Relaxed structures from a DFT study of anatase TiO2 with 2 La for Ti and 2 F for O in 8 formula units; lowest arrangement found, stress-free

They can include metastable forms, forms that only their symmetry keeps from distorting, and reference structures, such as a clean host or a free molecule. Many lattices were held, and may come from another functional. Learned potentials proposed many of the starting structures, and made any amorphous part.

A crystal, started in the anatase structure (LaTi3O7F), relaxed in PBEsol with the lattice free:
{"group": "P-1", "cell": {"a": 5.274, "b": 5.362, "c": 10.987, "alpha": 94.5, "beta": 96.62, "gamma": 90.81}, "sites": [["F", "2i", 0.4123, 0.1233, 0.0871], ["La", "2i", 0.0452, 0.2823, 0.6239], ["O", "2i", 0.0877, 0.8424, 0.9239], ["O", "2i", 0.1064, 0.3311, 0.8461], ["O", "2i", 0.2409, 0.4239, 0.4498], ["O", "2i", 0.2588, 0.9686, 0.278], ["O", "2i", 0.2742, 0.9607, 0.5275], ["O", "2i", 0.3684, 0.628, 0.7166], ["O", "2i", 0.3725, 0.6156, 0.0745], ["Ti", "2i", 0.1437, 0.8784, 0.1046], ["Ti", "2i", 0.3431, 0.5973, 0.8866], ["Ti", "2i", 0.4496, 0.1913, 0.3886]]}

A crystal, started in the anatase structure (LaTi3O7F), relaxed in r2SCAN+rVV10 with the lattice free:
{"group": "P-1", "cell": {"a": 5.265, "b": 5.369, "c": 11.052, "alpha": 94.45, "beta": 96.92, "gamma": 90.58}, "sites": [["F", "2i", 0.4151, 0.1211, 0.0868], ["La", "2i", 0.0472, 0.2812, 0.6244], ["O", "2i", 0.0851, 0.8416, 0.924], ["O", "2i", 0.1078, 0.3296, 0.8473], ["O", "2i", 0.2414, 0.4207, 0.4485], ["O", "2i", 0.2627, 0.9648, 0.2773], ["O", "2i", 0.274, 0.9548, 0.5285], ["O", "2i", 0.3679, 0.6264, 0.718], ["O", "2i", 0.3706, 0.6135, 0.0736], ["Ti", "2i", 0.1439, 0.8792, 0.1054], ["Ti", "2i", 0.3419, 0.5974, 0.8877], ["Ti", "2i", 0.4523, 0.1935, 0.3859]]}

A crystal, started in the anatase structure (LaTi3O7F), relaxed in LDA with the lattice free:
{"group": "P-1", "cell": {"a": 5.237, "b": 5.303, "c": 10.891, "alpha": 94.33, "beta": 96.79, "gamma": 90.95}, "sites": [["F", "2i", 0.4142, 0.1207, 0.0861], ["La", "2i", 0.047, 0.282, 0.6248], ["O", "2i", 0.0864, 0.8422, 0.9235], ["O", "2i", 0.1069, 0.3309, 0.8463], ["O", "2i", 0.2436, 0.4298, 0.4514], ["O", "2i", 0.2589, 0.9714, 0.2779], ["O", "2i", 0.2744, 0.9648, 0.525], ["O", "2i", 0.3669, 0.631, 0.7161], ["O", "2i", 0.3721, 0.6142, 0.0748], ["Ti", "2i", 0.144, 0.879, 0.1048], ["Ti", "2i", 0.3435, 0.5987, 0.8867], ["Ti", "2i", 0.4493, 0.192, 0.3912]]}
